Relaxed structures from a DFT study of HMe-amd adsorbed on Al-terminated θ-CuAl2(001)

They can include metastable forms and reference structures, such as a clean host or a free molecule. Learned potentials proposed many of the starting structures, and made any amorphous part.

A slab (Al64C4Cu24H10N2), relaxed in rev-vdW-DF2 with the first 48 atoms held:
104
Lattice="12.0884 0 0 0 12.0884 0 0 0 25" pbc="T T F"
Al 3.979 0.957 6
Al 10.023 0.957 6
Al 0.957 2.065 6
Al 7.001 2.065 6
Al 5.088 3.979 6
Al 11.132 3.979 6
Al 2.065 5.088 6
Al 8.11 5.088 6
Al 3.979 7.001 6
Al 10.023 7.001 6
Al 0.957 8.11 6
Al 7.001 8.11 6
Al 5.088 10.023 6
Al 11.132 10.023 6
Al 2.065 11.132 6
Al 8.11 11.132 6
Cu 0 0 7.218
Cu 6.044 0 7.218
Cu 3.022 3.022 7.218
Cu 9.066 3.022 7.218
Cu 0 6.044 7.218
Cu 6.044 6.044 7.218
Cu 3.022 9.066 7.218
Cu 9.066 9.066 7.218
Al 2.065 0.957 8.435
Al 8.11 0.957 8.435
Al 5.088 2.065 8.435
Al 11.132 2.065 8.435
Al 0.957 3.979 8.435
Al 7.001 3.979 8.435
Al 3.979 5.088 8.435
Al 10.023 5.088 8.435
Al 2.065 7.001 8.435
Al 8.11 7.001 8.435
Al 5.088 8.11 8.435
Al 11.132 8.11 8.435
Al 0.957 10.023 8.435
Al 7.001 10.023 8.435
Al 3.979 11.132 8.435
Al 10.023 11.132 8.435
Cu 0 0 9.653
Cu 6.044 0 9.653
Cu 3.022 3.022 9.653
Cu 9.066 3.022 9.653
Cu 0 6.044 9.653
Cu 6.044 6.044 9.653
Cu 3.022 9.066 9.653
Cu 9.066 9.066 9.653
Al 0.921 2.1 10.748
Al 5.141 9.97 10.741
Al 10.008 0.952 10.808
Al 6.978 2.067 10.787
Al 5.076 3.955 10.804
Al 11.115 3.995 10.826
Al 2.079 5.116 10.813
Al 3.973 7.002 10.83
Al 0.963 8.143 10.804
Al 7.025 8.077 10.835
Al 11.154 10.025 10.806
Al 8.145 11.136 10.801
Al 3.97 0.947 10.854
Al 8.103 5.085 10.872
Al 10.021 6.998 10.854
Al 2.078 11.176 10.88
Cu 12.072 0.018 12.096
Cu 3.016 3.016 12.133
Cu 12.083 6.099 12.136
Cu 3.033 9.12 12.148
Cu 9.111 9.051 12.135
Cu 6.098 12.077 12.066
Cu 8.999 3.035 12.151
Cu 6.044 5.978 12.16
Al 8.149 0.91 13.106
Al 11.093 2.126 13.085
Al 6.686 3.659 13.081
Al 0.903 4.015 13.081
Al 9.999 5.122 13.142
Al 3.902 5.151 13.101
Al 2.069 7.042 13.137
Al 8.137 6.965 13.143
Al 5.135 8.114 13.108
Al 11.35 8.33 13.077
Al 7 9.97 13.067
Al 4.139 11.072 13.054
Al 10.022 11.136 13.132
Al 1.7 1.302 13.234
Al 1.108 10.229 13.311
Al 4.789 1.727 13.375
N 3.89 0.166 14.607
C 2.461 0.408 14.929
N 1.665 11.18 15.095
H 5.837 11.918 15.346
H 0.73 11.504 15.387
H 3.044 9.712 15.751
C 4.819 12.034 15.752
H 2.8 2.234 16.038
C 2.139 10.212 16.122
C 2.265 1.279 16.167
H 1.199 1.525 16.297
H 1.363 9.446 16.26
H 4.588 11.13 16.334
H 4.827 0.812 16.431
H 2.626 0.819 17.103
H 2.346 10.697 17.087

A slab (Al64C4Cu24H10N2), relaxed in rev-vdW-DF2 with the first 48 atoms held:
104
Lattice="12.0884 0 0 0 12.0884 0 0 0 25" pbc="T T F"
Al 3.979 0.957 6
Al 10.023 0.957 6
Al 0.957 2.065 6
Al 7.001 2.065 6
Al 5.088 3.979 6
Al 11.132 3.979 6
Al 2.065 5.088 6
Al 8.11 5.088 6
Al 3.979 7.001 6
Al 10.023 7.001 6
Al 0.957 8.11 6
Al 7.001 8.11 6
Al 5.088 10.023 6
Al 11.132 10.023 6
Al 2.065 11.132 6
Al 8.11 11.132 6
Cu 0 0 7.218
Cu 6.044 0 7.218
Cu 3.022 3.022 7.218
Cu 9.066 3.022 7.218
Cu 0 6.044 7.218
Cu 6.044 6.044 7.218
Cu 3.022 9.066 7.218
Cu 9.066 9.066 7.218
Al 2.065 0.957 8.435
Al 8.11 0.957 8.435
Al 5.088 2.065 8.435
Al 11.132 2.065 8.435
Al 0.957 3.979 8.435
Al 7.001 3.979 8.435
Al 3.979 5.088 8.435
Al 10.023 5.088 8.435
Al 2.065 7.001 8.435
Al 8.11 7.001 8.435
Al 5.088 8.11 8.435
Al 11.132 8.11 8.435
Al 0.957 10.023 8.435
Al 7.001 10.023 8.435
Al 3.979 11.132 8.435
Al 10.023 11.132 8.435
Cu 0 0 9.653
Cu 6.044 0 9.653
Cu 3.022 3.022 9.653
Cu 9.066 3.022 9.653
Cu 0 6.044 9.653
Cu 6.044 6.044 9.653
Cu 3.022 9.066 9.653
Cu 9.066 9.066 9.653
Al 11.19 3.919 10.746
Al 10.018 0.957 10.832
Al 0.983 2.029 10.833
Al 7.013 2.096 10.802
Al 5.116 3.977 10.8
Al 2.094 5.093 10.797
Al 3.958 6.998 10.804
Al 10.011 7.001 10.847
Al 0.93 8.111 10.786
Al 6.969 8.139 10.754
Al 5.073 10.038 10.823
Al 11.117 9.999 10.805
Al 8.124 11.159 10.813
Al 3.98 0.954 10.857
Al 8.112 5.13 10.872
Al 2.059 11.132 10.867
Cu 6.04 0.059 12.137
Cu 3.077 3.004 12.136
Cu 0.045 6.025 12.065
Cu 6.021 6.058 12.105
Cu 2.945 9.085 12.147
Cu 9.054 9.054 12.138
Cu 9.077 3.069 12.15
Cu 12.086 12.019 12.159
Al 10.092 5.099 12.967
Al 2.088 0.923 13.145
Al 8.114 0.999 13.149
Al 11.179 2.066 13.115
Al 5.335 2.307 13.072
Al 0.955 3.915 13.06
Al 3.932 5.123 13.089
Al 2.064 6.981 13.126
Al 5.027 8.179 13.077
Al 0.642 9.713 13.081
Al 6.943 10.071 13.081
Al 3.952 11.169 13.14
Al 9.944 11.19 13.101
Al 7.683 7.388 13.276
Al 7.177 4.216 13.356
Al 10.842 7.777 13.385
N 9.911 6.238 14.57
C 8.496 6.512 14.948
N 7.784 5.157 15.168
H 11.778 5.566 15.298
H 8.45 4.522 15.636
H 5.872 5.957 15.588
C 10.786 5.824 15.7
C 6.579 5.244 16.036
H 9.029 8.308 15.992
H 6.097 4.257 16.07
H 10.406 4.931 16.23
C 8.412 7.413 16.178
H 10.915 6.636 16.432
H 7.388 7.768 16.356
H 6.827 5.566 17.057
H 8.777 6.94 17.107

A slab (Al64C4Cu24H10N2), relaxed in rev-vdW-DF2 with the first 48 atoms held:
104
Lattice="12.0884 0 0 0 12.0884 0 0 0 25" pbc="T T F"
Al 3.979 0.957 6
Al 10.023 0.957 6
Al 0.957 2.065 6
Al 7.001 2.065 6
Al 5.088 3.979 6
Al 11.132 3.979 6
Al 2.065 5.088 6
Al 8.11 5.088 6
Al 3.979 7.001 6
Al 10.023 7.001 6
Al 0.957 8.11 6
Al 7.001 8.11 6
Al 5.088 10.023 6
Al 11.132 10.023 6
Al 2.065 11.132 6
Al 8.11 11.132 6
Cu 0 0 7.218
Cu 6.044 0 7.218
Cu 3.022 3.022 7.218
Cu 9.066 3.022 7.218
Cu 0 6.044 7.218
Cu 6.044 6.044 7.218
Cu 3.022 9.066 7.218
Cu 9.066 9.066 7.218
Al 2.065 0.957 8.435
Al 8.11 0.957 8.435
Al 5.088 2.065 8.435
Al 11.132 2.065 8.435
Al 0.957 3.979 8.435
Al 7.001 3.979 8.435
Al 3.979 5.088 8.435
Al 10.023 5.088 8.435
Al 2.065 7.001 8.435
Al 8.11 7.001 8.435
Al 5.088 8.11 8.435
Al 11.132 8.11 8.435
Al 0.957 10.023 8.435
Al 7.001 10.023 8.435
Al 3.979 11.132 8.435
Al 10.023 11.132 8.435
Cu 0 0 9.653
Cu 6.044 0 9.653
Cu 3.022 3.022 9.653
Cu 9.066 3.022 9.653
Cu 0 6.044 9.653
Cu 6.044 6.044 9.653
Cu 3.022 9.066 9.653
Cu 9.066 9.066 9.653
Al 9.989 6.971 10.745
Al 3.95 0.95 10.805
Al 10.026 0.97 10.812
Al 0.965 2.047 10.847
Al 6.984 2.094 10.797
Al 11.171 3.955 10.814
Al 2.079 5.106 10.804
Al 8.1 5.096 10.83
Al 3.962 7.003 10.806
Al 6.995 8.107 10.822
Al 5.106 9.989 10.793
Al 11.161 9.993 10.846
Al 2.041 11.117 10.845
Al 8.121 11.157 10.796
Al 5.078 3.993 10.864
Al 0.963 8.116 10.894
Cu 6.064 0.003 12.087
Cu 3.042 3.052 12.146
Cu 9.089 3.055 12.112
Cu 0.043 6.042 12.114
Cu 6.031 6.04 12.145
Cu 3.002 9.09 12.094
Cu 9.077 9.095 12.127
Cu 0.012 12.028 12.204
Al 11.06 8.002 13.044
Al 4.009 11.2 13.036
Al 9.858 11.314 12.993
Al 2.118 0.948 13.137
Al 5.128 2.072 13.104
Al 11.173 2.106 13.108
Al 6.981 3.936 13.113
Al 0.955 3.959 13.123
Al 10.023 5.132 13.089
Al 3.799 5.292 13.079
Al 8.152 6.984 13.102
Al 5.053 8.1 13.141
Al 6.927 9.968 13.075
Al 8.034 1.068 13.168
Al 1.948 7.161 13.371
Al 1.154 10.175 13.442
N 11.969 8.875 14.489
H 3.006 9.208 14.926
C 1.143 8.252 15.003
H 10.078 9.645 15.072
N 2.043 9.456 15.206
C 11.079 9.493 15.509
H 11.436 10.477 15.854
H 0.293 6.549 16.01
C 0.989 7.374 16.233
H 10.952 8.831 16.378
H 2.786 10.989 16.427
H 1.958 6.921 16.495
C 2.121 10.12 16.528
H 1.136 10.471 16.852
H 0.615 7.9 17.128
H 2.529 9.444 17.295

A slab (Al64C4Cu24H10N2), relaxed in rev-vdW-DF2 with the first 48 atoms held:
104
Lattice="12.0884 0 0 0 12.0884 0 0 0 25" pbc="T T F"
Al 3.979 0.957 6
Al 10.023 0.957 6
Al 0.957 2.065 6
Al 7.001 2.065 6
Al 5.088 3.979 6
Al 11.132 3.979 6
Al 2.065 5.088 6
Al 8.11 5.088 6
Al 3.979 7.001 6
Al 10.023 7.001 6
Al 0.957 8.11 6
Al 7.001 8.11 6
Al 5.088 10.023 6
Al 11.132 10.023 6
Al 2.065 11.132 6
Al 8.11 11.132 6
Cu 0 0 7.218
Cu 6.044 0 7.218
Cu 3.022 3.022 7.218
Cu 9.066 3.022 7.218
Cu 0 6.044 7.218
Cu 6.044 6.044 7.218
Cu 3.022 9.066 7.218
Cu 9.066 9.066 7.218
Al 2.065 0.957 8.435
Al 8.11 0.957 8.435
Al 5.088 2.065 8.435
Al 11.132 2.065 8.435
Al 0.957 3.979 8.435
Al 7.001 3.979 8.435
Al 3.979 5.088 8.435
Al 10.023 5.088 8.435
Al 2.065 7.001 8.435
Al 8.11 7.001 8.435
Al 5.088 8.11 8.435
Al 11.132 8.11 8.435
Al 0.957 10.023 8.435
Al 7.001 10.023 8.435
Al 3.979 11.132 8.435
Al 10.023 11.132 8.435
Cu 0 0 9.653
Cu 6.044 0 9.653
Cu 3.022 3.022 9.653
Cu 9.066 3.022 9.653
Cu 0 6.044 9.653
Cu 6.044 6.044 9.653
Cu 3.022 9.066 9.653
Cu 9.066 9.066 9.653
Al 9.987 0.92 10.739
Al 3.991 0.96 10.806
Al 0.921 2.105 10.84
Al 6.979 2.105 10.817
Al 5.067 3.985 10.844
Al 2.047 5.059 10.84
Al 8.121 5.096 10.803
Al 3.973 6.968 10.806
Al 10.015 6.974 10.794
Al 0.929 8.131 10.792
Al 5.118 10.004 10.795
Al 11.136 10.024 10.807
Al 2.093 11.14 10.79
Al 8.114 11.122 10.828
Al 11.129 3.996 10.902
Al 7.014 8.096 10.868
Cu 0.03 0.014 12.113
Cu 6.073 0.027 12.113
Cu 9.065 3.072 12.126
Cu 0.018 6.035 12.115
Cu 6.075 6.06 12.149
Cu 3.03 9.077 12.088
Cu 9.048 9.055 12.139
Cu 2.94 3.041 12.206
Al 2.251 0.79 12.973
Al 11.041 1.999 13.013
Al 2.141 7.013 13.027
Al 11.156 8.159 13.045
Al 8.16 0.95 13.086
Al 5.109 2.11 13.106
Al 6.973 3.97 13.126
Al 3.978 5.123 13.145
Al 8.333 6.798 13.074
Al 5.098 8.146 13.103
Al 0.944 9.993 13.092
Al 6.953 10.008 13.113
Al 10.016 11.169 13.098
Al 4.088 11.049 13.167
Al 10.216 4.972 13.418
Al 1.103 4.24 13.482
N 11.89 2.859 14.493
H 0.799 1.061 15.007
C 11.263 4.091 15.055
H 11.685 6.797 15.283
N 0.434 4.867 15.389
C 0.386 1.951 15.509
C 0.258 6.217 15.942
H 9.557 3.168 15.999
H 1.232 6.724 15.992
H 1.213 2.401 16.087
H 0.958 4.326 16.096
H 11.706 1.592 16.213
C 10.365 3.869 16.263
H 9.888 4.812 16.568
H 11.9 6.183 16.949
H 10.901 3.461 17.141
